Relaxed structures from a DFT study of the ligand transfer F* + Al(CH3)3 → CH3* + AlF(CH3)2, which hands CH3 to a top Sr atom (originally bonded to 7 F) on SrF2(111)

They can include metastable forms and reference structures, such as a clean host or a free molecule. Learned potentials proposed many of the starting structures, and made any amorphous part.

A slab (54 F and 27 Sr atoms), relaxed in r2SCAN+rVV10 with the first 18 atoms held:
81
Lattice="12.2258 0 0 6.1129 10.5879 0 0 0 25" pbc="T T F"
F 2.039 3.528 6.001
F 6.114 3.528 6.001
F 10.19 3.528 6.001
F 4.077 7.057 6.001
F 8.152 7.057 6.001
F 12.227 7.057 6.001
F 6.114 10.587 6.001
F 10.19 10.587 6
F 14.265 10.586 6.001
Sr 4.076 2.352 6.808
Sr 8.152 2.352 6.809
Sr 12.227 2.352 6.809
Sr 6.114 5.881 6.809
Sr 10.189 5.881 6.808
Sr 14.265 5.881 6.809
Sr 8.152 9.41 6.808
Sr 12.227 9.41 6.808
Sr 16.302 9.41 6.809
F 10.189 8.237 7.65
F 2.041 1.176 7.65
F 6.114 1.174 7.652
F 10.189 1.176 7.652
F 4.074 4.704 7.651
F 8.153 4.705 7.653
F 12.227 4.705 7.652
F 6.117 8.233 7.652
F 14.264 8.232 7.652
F 8.151 2.35 9.283
F 4.077 2.352 9.286
F 12.229 2.351 9.285
F 6.114 5.881 9.288
F 10.19 5.88 9.282
F 14.265 5.882 9.283
F 8.153 9.412 9.284
F 12.229 9.41 9.283
F 16.303 9.411 9.287
Sr 2.041 1.177 10.128
Sr 6.117 1.175 10.129
Sr 10.192 1.174 10.131
Sr 4.076 4.706 10.131
Sr 8.153 4.703 10.13
Sr 12.226 4.705 10.128
Sr 6.116 8.234 10.131
Sr 10.189 8.234 10.129
Sr 14.264 8.233 10.128
F 0.003 -0.001 10.975
F 4.077 -0.001 10.975
F 2.04 3.529 10.973
F 6.115 3.527 10.974
F 10.19 3.526 10.976
F 4.076 7.055 10.975
F 8.155 7.057 10.975
F 12.226 7.056 10.974
F 14.264 10.587 10.976
F 2.039 1.177 12.607
F 6.114 1.175 12.609
F 10.191 1.175 12.61
F 4.077 4.703 12.608
F 8.152 4.705 12.606
F 12.23 4.705 12.606
F 6.115 8.234 12.608
F 10.191 8.233 12.606
F 14.265 8.233 12.608
Sr 2.039 3.529 13.449
Sr 6.114 3.53 13.45
Sr 10.189 3.528 13.45
Sr 12.227 7.058 13.449
Sr 4.076 0 13.45
Sr 4.077 7.058 13.452
Sr 8.153 7.056 13.451
Sr 6.116 10.587 13.451
Sr 14.265 10.586 13.45
F 4.077 2.352 14.258
F 8.151 2.353 14.257
F 12.229 2.352 14.258
F 6.114 5.88 14.254
F 10.189 5.881 14.255
F 14.267 5.882 14.258
F 8.152 9.412 14.255
F 12.227 9.411 14.257
F 16.303 9.41 14.256

A slab (1 Al, 3 C, 54 F, 9 H and 27 Sr atoms), relaxed in r2SCAN+rVV10 with the first 18 atoms held:
94
Lattice="12.2258 0 0 6.1129 10.5879 0 0 0 25" pbc="T T F"
F 2.039 3.528 6.001
F 6.114 3.528 6.001
F 10.19 3.528 6.001
F 4.077 7.057 6.001
F 8.152 7.057 6.001
F 12.227 7.057 6.001
F 6.114 10.587 6.001
F 10.19 10.587 6
F 14.265 10.586 6.001
Sr 4.076 2.352 6.808
Sr 8.152 2.352 6.809
Sr 12.227 2.352 6.809
Sr 6.114 5.881 6.809
Sr 10.189 5.881 6.808
Sr 14.265 5.881 6.809
Sr 8.152 9.41 6.808
Sr 12.227 9.41 6.808
Sr 16.302 9.41 6.809
F 2.039 1.176 7.649
F 6.114 1.175 7.649
F 10.19 1.175 7.646
F 4.077 4.704 7.65
F 6.114 8.234 7.646
F 14.265 8.234 7.646
F 8.154 4.706 7.661
F 12.224 4.706 7.661
F 10.19 8.231 7.661
F 4.076 2.352 9.288
F 8.153 2.355 9.284
F 12.226 2.355 9.284
F 6.118 5.88 9.284
F 10.189 5.881 9.296
F 14.261 5.88 9.283
F 8.155 9.407 9.284
F 12.225 9.407 9.284
F 16.303 9.41 9.276
Sr 2.038 1.175 10.124
Sr 6.114 1.175 10.124
Sr 10.189 1.174 10.116
Sr 4.076 4.705 10.123
Sr 8.159 4.709 10.147
Sr 12.22 4.709 10.147
Sr 6.113 8.235 10.116
Sr 10.189 8.226 10.147
Sr 14.266 8.234 10.116
F 6.128 3.537 10.973
F 10.189 3.515 10.986
F 14.25 3.537 10.973
F 4.076 7.058 10.959
F 8.14 7.064 10.986
F 12.239 7.064 10.985
F 6.114 10.586 10.96
F 10.189 10.57 10.973
F 14.265 10.586 10.96
F 2.047 1.18 12.584
F 6.105 1.181 12.584
F 10.19 1.159 12.591
F 4.076 4.695 12.585
F 6.1 8.242 12.591
F 14.28 8.242 12.591
F 8.196 4.73 12.652
F 12.183 4.73 12.652
F 10.189 8.183 12.652
Sr 4.076 0.004 13.442
Sr 2.043 3.526 13.442
Sr 6.109 3.525 13.442
Sr 4.077 7.059 13.436
Sr 6.113 10.585 13.436
Sr 14.266 10.587 13.436
Sr 10.19 3.441 13.469
Sr 8.076 7.102 13.47
Sr 12.303 7.101 13.47
F 8.125 2.324 14.211
F 12.253 2.325 14.212
F 4.076 2.352 14.243
F 6.078 5.872 14.211
F 14.3 5.872 14.212
F 8.142 9.447 14.211
F 12.237 9.447 14.211
F 16.303 9.41 14.232
F 10.19 5.881 14.309
Al 10.189 5.881 16.131
H 9.3 3.391 16.19
H 11.076 3.391 16.201
H 7.588 6.356 16.194
H 12.789 6.357 16.197
H 8.474 7.895 16.192
H 11.903 7.896 16.199
C 10.186 3.939 16.537
C 8.506 6.852 16.535
C 11.87 6.852 16.538
H 10.179 3.815 17.626
H 8.4 6.915 17.624
H 11.976 6.912 17.628

A slab (1 Al, 3 C, 54 F, 9 H and 27 Sr atoms), relaxed in r2SCAN+rVV10 with the first 18 atoms held:
94
Lattice="12.2258 0 0 6.1129 10.5879 0 0 0 25" pbc="T T F"
F 2.039 3.528 6.001
F 6.114 3.528 6.001
F 10.19 3.528 6.001
F 4.077 7.057 6.001
F 8.152 7.057 6.001
F 12.227 7.057 6.001
F 6.114 10.587 6.001
F 10.19 10.587 6
F 14.265 10.586 6.001
Sr 4.076 2.352 6.808
Sr 8.152 2.352 6.809
Sr 12.227 2.352 6.809
Sr 6.114 5.881 6.809
Sr 10.189 5.881 6.808
Sr 14.265 5.881 6.809
Sr 8.152 9.41 6.808
Sr 12.227 9.41 6.808
Sr 16.302 9.41 6.809
F 4.076 4.704 7.643
F 8.152 4.704 7.644
F 6.114 8.234 7.643
F 2.037 1.177 7.658
F 6.114 1.174 7.655
F 10.192 1.177 7.658
F 12.227 4.702 7.658
F 10.191 8.235 7.654
F 14.264 8.234 7.655
F 4.074 2.348 9.284
F 8.154 2.348 9.284
F 12.227 2.352 9.295
F 6.114 5.881 9.273
F 10.194 5.881 9.284
F 14.26 5.881 9.284
F 8.154 9.415 9.284
F 12.228 9.41 9.293
F 16.3 9.415 9.284
Sr 2.037 1.177 10.14
Sr 6.115 1.171 10.138
Sr 10.192 1.176 10.141
Sr 4.078 4.705 10.108
Sr 8.15 4.705 10.109
Sr 12.227 4.702 10.141
Sr 6.114 8.232 10.109
Sr 10.193 8.236 10.138
Sr 14.261 8.236 10.137
F 4.061 0.008 10.992
F 8.167 0.008 10.993
F 2.049 3.534 10.976
F 6.114 3.527 10.952
F 10.18 3.533 10.977
F 12.227 7.04 10.993
F 4.075 7.057 10.952
F 8.153 7.058 10.952
F 6.114 10.576 10.976
F 1.994 1.202 12.643
F 6.114 1.164 12.604
F 10.235 1.202 12.643
F 4.09 4.712 12.576
F 8.139 4.712 12.574
F 12.227 4.652 12.643
F 6.114 8.219 12.574
F 10.199 8.24 12.603
F 14.255 8.24 12.604
Sr 6.114 3.535 13.427
Sr 2.105 3.566 13.443
Sr 10.124 3.566 13.442
Sr 4.082 7.055 13.426
Sr 8.146 7.054 13.425
Sr 6.114 10.51 13.441
Sr 4.072 0.002 13.478
Sr 8.156 0.002 13.478
Sr 12.227 7.052 13.478
F 4.105 2.374 14.205
F 8.123 2.375 14.204
F 6.114 5.881 14.227
F 10.154 5.895 14.202
F 14.299 5.894 14.204
F 8.146 9.374 14.204
F 16.308 9.375 14.205
F 12.228 2.351 14.331
F 12.227 9.41 14.254
H 1.705 0.358 16.138
H 10.528 0.355 16.143
H 2.585 1.882 16.144
H 9.645 1.877 16.134
H 11.351 4.83 16.119
H 13.11 4.83 16.143
Al 12.228 2.355 16.174
C 1.688 1.382 16.532
C 10.541 1.382 16.53
C 12.225 4.305 16.524
H 1.849 1.284 17.612
H 10.375 1.293 17.61
H 12.21 4.495 17.603

A slab (1 Al, 3 C, 54 F, 9 H and 27 Sr atoms), relaxed in r2SCAN+rVV10 with the first 18 atoms held:
94
Lattice="12.2258 0 0 6.1129 10.5879 0 0 0 25" pbc="T T F"
F 2.039 3.528 6.001
F 6.114 3.528 6.001
F 10.19 3.528 6.001
F 4.077 7.057 6.001
F 8.152 7.057 6.001
F 12.227 7.057 6.001
F 6.114 10.587 6.001
F 10.19 10.587 6
F 14.265 10.586 6.001
Sr 4.076 2.352 6.808
Sr 8.152 2.352 6.809
Sr 12.227 2.352 6.809
Sr 6.114 5.881 6.809
Sr 10.189 5.881 6.808
Sr 14.265 5.881 6.809
Sr 8.152 9.41 6.808
Sr 12.227 9.41 6.808
Sr 16.302 9.41 6.809
F 4.076 4.704 7.643
F 8.152 4.704 7.643
F 6.114 8.234 7.643
F 2.037 1.177 7.658
F 6.114 1.174 7.654
F 10.192 1.176 7.658
F 12.227 4.702 7.658
F 10.191 8.235 7.654
F 14.264 8.234 7.654
F 4.074 2.348 9.284
F 8.155 2.348 9.284
F 12.227 2.352 9.295
F 6.114 5.881 9.273
F 10.194 5.881 9.284
F 14.26 5.88 9.284
F 8.154 9.415 9.283
F 12.227 9.41 9.293
F 16.301 9.415 9.284
Sr 2.037 1.176 10.141
Sr 6.114 1.171 10.138
Sr 10.191 1.176 10.141
Sr 4.078 4.705 10.109
Sr 8.15 4.706 10.109
Sr 12.227 4.702 10.142
Sr 6.114 8.232 10.109
Sr 10.193 8.236 10.137
Sr 14.261 8.236 10.137
F 4.061 0.008 10.992
F 8.167 0.007 10.992
F 2.048 3.533 10.978
F 6.114 3.527 10.952
F 10.18 3.534 10.977
F 12.227 7.04 10.991
F 4.075 7.058 10.952
F 8.153 7.058 10.953
F 6.114 10.575 10.977
F 1.992 1.202 12.644
F 6.115 1.164 12.604
F 10.234 1.202 12.643
F 4.09 4.712 12.575
F 8.139 4.712 12.575
F 12.228 4.652 12.644
F 6.114 8.217 12.575
F 10.199 8.241 12.603
F 14.254 8.24 12.603
Sr 6.115 3.534 13.427
Sr 2.105 3.566 13.445
Sr 10.123 3.567 13.442
Sr 4.081 7.053 13.426
Sr 8.147 7.055 13.428
Sr 6.113 10.509 13.442
Sr 4.072 0.002 13.478
Sr 8.156 0.002 13.478
Sr 12.227 7.053 13.477
F 4.107 2.374 14.201
F 8.124 2.375 14.207
F 6.114 5.881 14.228
F 10.157 5.895 14.201
F 14.299 5.895 14.206
F 8.146 9.375 14.204
F 16.307 9.372 14.201
F 12.223 2.35 14.334
F 12.226 9.411 14.255
H 10.543 0.321 16.143
H 1.726 0.379 16.135
H 9.65 1.837 16.138
H 2.589 1.912 16.147
H 13.046 4.843 16.146
Al 12.22 2.347 16.176
H 11.287 4.801 16.15
C 10.549 1.347 16.532
C 1.697 1.402 16.532
C 12.18 4.294 16.536
H 1.857 1.303 17.611
H 10.386 1.254 17.611
H 12.177 4.476 17.617

A slab (1 C, 53 F, 3 H and 27 Sr atoms), relaxed in r2SCAN+rVV10 with the first 18 atoms held:
84
Lattice="12.2258 0 0 6.1129 10.5879 0 0 0 25" pbc="T T F"
F 2.039 3.528 6.001
F 6.114 3.528 6.001
F 10.19 3.528 6.001
F 4.077 7.057 6.001
F 8.152 7.057 6.001
F 12.227 7.057 6.001
F 6.114 10.587 6.001
F 10.19 10.587 6
F 14.265 10.586 6.001
Sr 4.076 2.352 6.808
Sr 8.152 2.352 6.809
Sr 12.227 2.352 6.809
Sr 6.114 5.881 6.809
Sr 10.189 5.881 6.808
Sr 14.265 5.881 6.809
Sr 8.152 9.41 6.808
Sr 12.227 9.41 6.808
Sr 16.302 9.41 6.809
F 2.039 1.175 7.651
F 6.114 1.175 7.651
F 10.189 1.174 7.653
F 4.077 4.705 7.651
F 8.153 4.705 7.653
F 12.226 4.705 7.653
F 6.113 8.234 7.653
F 10.189 8.234 7.652
F 14.265 8.234 7.653
F 4.077 2.351 9.283
F 8.153 2.352 9.284
F 12.227 2.352 9.285
F 6.115 5.881 9.284
F 10.19 5.881 9.288
F 14.264 5.882 9.284
F 8.152 9.41 9.284
F 12.227 9.41 9.284
F 16.302 9.41 9.286
Sr 2.039 1.176 10.126
Sr 6.114 1.176 10.126
Sr 10.189 1.173 10.131
Sr 4.077 4.703 10.126
Sr 8.152 4.705 10.131
Sr 12.227 4.705 10.131
Sr 6.113 8.235 10.13
Sr 10.19 8.234 10.13
Sr 14.266 8.235 10.13
F 0.005 0 10.973
F 8.148 0.001 10.973
F 2.039 3.528 10.972
F 6.115 3.528 10.971
F 10.19 3.521 10.978
F 4.077 7.053 10.972
F 8.146 7.061 10.978
F 12.233 7.061 10.979
F 10.189 10.586 10.972
F 10.189 1.148 12.614
F 2.044 1.178 12.603
F 6.109 1.178 12.603
F 4.077 4.699 12.603
F 8.154 4.705 12.605
F 12.226 4.705 12.605
F 6.092 8.246 12.613
F 10.19 8.232 12.605
F 14.287 8.246 12.613
Sr 2.039 3.528 13.449
Sr 6.114 3.528 13.449
Sr 10.189 10.586 13.448
Sr 0.017 0.006 13.451
Sr 8.136 0.007 13.451
Sr 10.19 3.525 13.452
Sr 4.077 7.04 13.451
Sr 8.15 7.058 13.452
Sr 12.23 7.059 13.452
F 8.15 2.355 14.247
F 12.229 2.354 14.247
F 6.117 5.877 14.247
F 10.19 5.88 14.25
F 14.264 5.877 14.248
F 8.156 9.409 14.247
F 12.223 9.411 14.247
F 4.077 2.352 14.255
C 16.296 9.413 15.036
H 15.419 8.93 15.512
H 17.142 8.91 15.545
H 16.299 10.413 15.515
